Relaxed crystal structures

Sr2BiAlO6 (R-3), relaxed in HSE06:
{"group": "R-3", "cell": {"a": 5.619, "c": 13.623}, "sites": [["Al", "3a", 0, 0, 0], ["Bi", "3b", 0, 0, 0.5], ["Sr", "6c", 0, 0, 0.249], ["O", "18f", 0.2082, 0.3207, 0.0806]]}

Au2GaAlO4 (P-3m1), relaxed in HSE06:
{"group": "P-3m1", "cell": {"a": 2.96, "c": 12.206}, "sites": [["Au", "2d", "1/3", "2/3", 0.253], ["Ga", "1a", 0, 0, 0], ["Al", "1b", 0, 0, 0.5], ["O", "2d", "1/3", "2/3", 0.0822], ["O", "2d", "1/3", "2/3", 0.4241]]}

Ag4Au2Ga3Al3O12 (C2/m), relaxed in HSE06:
{"group": "C2/m", "cell": {"a": 5.105, "b": 8.84, "c": 12.29, "beta": 90}, "sites": [["Ga", "2a", 0, 0, 0], ["Ga", "4g", 0, 0.3312, 0], ["Al", "2c", 0, 0, 0.5], ["Al", "4h", 0, 0.3302, 0.5], ["Au", "4i", 0.3367, 0, 0.2529], ["Ag", "8j", 0.3343, 0.334, 0.253], ["O", "4i", 0.3368, 0, 0.0867], ["O", "8j", 0.331, 0.3354, 0.0804], ["O", "4i", 0.3375, 0, 0.4196], ["O", "8j", 0.3308, 0.3356, 0.426]]}

Ag2Au4Ga3Al3O12 (C2/m), no spin, relaxed in HSE06:
{"group": "C2/m", "cell": {"a": 5.118, "b": 8.858, "c": 12.248, "beta": 90}, "sites": [["Ga", "2a", 0, 0, 0], ["Ga", "4g", 0, 0.3352, 0], ["Al", "2c", 0, 0, 0.5], ["Al", "4h", 0, 0.3361, 0.5], ["Ag", "4i", 0.3343, 0, 0.2531], ["Au", "8j", 0.3356, 0.3322, 0.2529], ["O", "4i", 0.3288, 0, 0.078], ["O", "8j", 0.3352, 0.3313, 0.0845], ["O", "4i", 0.3283, 0, 0.4284], ["O", "8j", 0.3358, 0.3309, 0.4217]]}

Ag2Au4Ga3Al3O12 (C2/m), relaxed in HSE06:
{"group": "C2/m", "cell": {"a": 5.118, "b": 8.858, "c": 12.248, "beta": 90}, "sites": [["Ga", "2a", 0, 0, 0], ["Ga", "4g", 0, 0.3352, 0], ["Al", "2c", 0, 0, 0.5], ["Al", "4h", 0, 0.3361, 0.5], ["Ag", "4i", 0.3342, 0, 0.2531], ["Au", "8j", 0.3356, 0.3321, 0.2529], ["O", "4i", 0.3288, 0, 0.078], ["O", "8j", 0.3352, 0.3313, 0.0845], ["O", "4i", 0.3283, 0, 0.4284], ["O", "8j", 0.3358, 0.3309, 0.4217]]}

TlSr2AlO5 (Ima2), relaxed in HSE06:
{"group": "Ima2", "cell": {"a": 15.204, "b": 6.075, "c": 5.757}, "sites": [["Sr", "8c", 0.1185, 0.0202, 0.495], ["Tl", "4a", 0, 0, 0.0039], ["Al", "4b", 0.25, 0.926, 0.9943], ["O", "8c", 0.9767, 0.2568, 0.2468], ["O", "8c", 0.1549, 0.0824, 0.0378], ["O", "4b", 0.25, 0.8029, 0.7032]]}

Ag2Au4Ga3Al3O12 (P2/m), relaxed in HSE06:
{"group": "P2/m", "cell": {"a": 5.127, "b": 8.854, "c": 6.347, "beta": 105.42}, "sites": [["Ga", "1a", 0, 0, 0], ["Ga", "2i", 0, 0.3353, 0], ["Al", "1e", 0.5, 0.5, 0], ["Al", "2j", 0.5, 0.164, 0], ["Ag", "1g", 0.5, 0, 0.5], ["Ag", "1f", 0, 0.5, 0.5], ["Au", "2l", 0.5, 0.3321, 0.5], ["Au", "2k", 0, 0.1678, 0.5], ["O", "2m", 0.3864, 0, 0.1493], ["O", "2n", 0.8684, 0.5, 0.1491], ["O", "4o", 0.3986, 0.3308, 0.1622], ["O", "4o", 0.8791, 0.1687, 0.1628]]}

Ag2Au4Ga3Al3O12 (Pc), relaxed in HSE06:
{"group": "Pn", "cell": {"a": 6.626, "b": 17.782, "c": 5.735, "beta": 90.74}, "sites": [["Al", "2a", 0.125, 0.2658, 0], ["Al", "2a", 0.1382, 0.5985, 0.0095], ["Al", "2a", 0.122, 0.9285, 0.0028], ["Ga", "2a", 0.3682, 0.1, 0.0103], ["Ga", "2a", 0.3833, 0.4287, -0.0004], ["Ga", "2a", 0.3792, 0.7662, -0.0007], ["Ag", "2a", 0.1151, 0.0784, 0.4719], ["Au", "2a", 0.1377, 0.4366, 0.4213], ["Au", "2a", 0.1076, 0.7661, 0.3993], ["Au", "2a", 0.3951, 0.2691, 0.3978], ["Ag", "2a", 0.3897, 0.579, 0.4806], ["Au", "2a", 0.371, 0.9386, 0.4164], ["O", "2a", 0.0958, 0.2494, 0.3056], ["O", "2a", 0.0878, 0.5942, 0.306], ["O", "2a", 0.0731, 0.9286, 0.3111], ["O", "2a", 0.4206, 0.0969, 0.3215], ["O", "2a", 0.4367, 0.4319, 0.3244], ["O", "2a", 0.4096, 0.7511, 0.3216], ["O", "2a", 0.1671, 0.0283, 0.953], ["O", "2a", 0.1834, 0.3606, 0.9484], ["O", "2a", 0.1907, 0.6923, 0.9235], ["O", "2a", 0.3097, 0.198, 0.9192], ["O", "2a", 0.3392, 0.5342, 0.954], ["O", "2a", 0.3175, 0.8654, 0.9481]]}
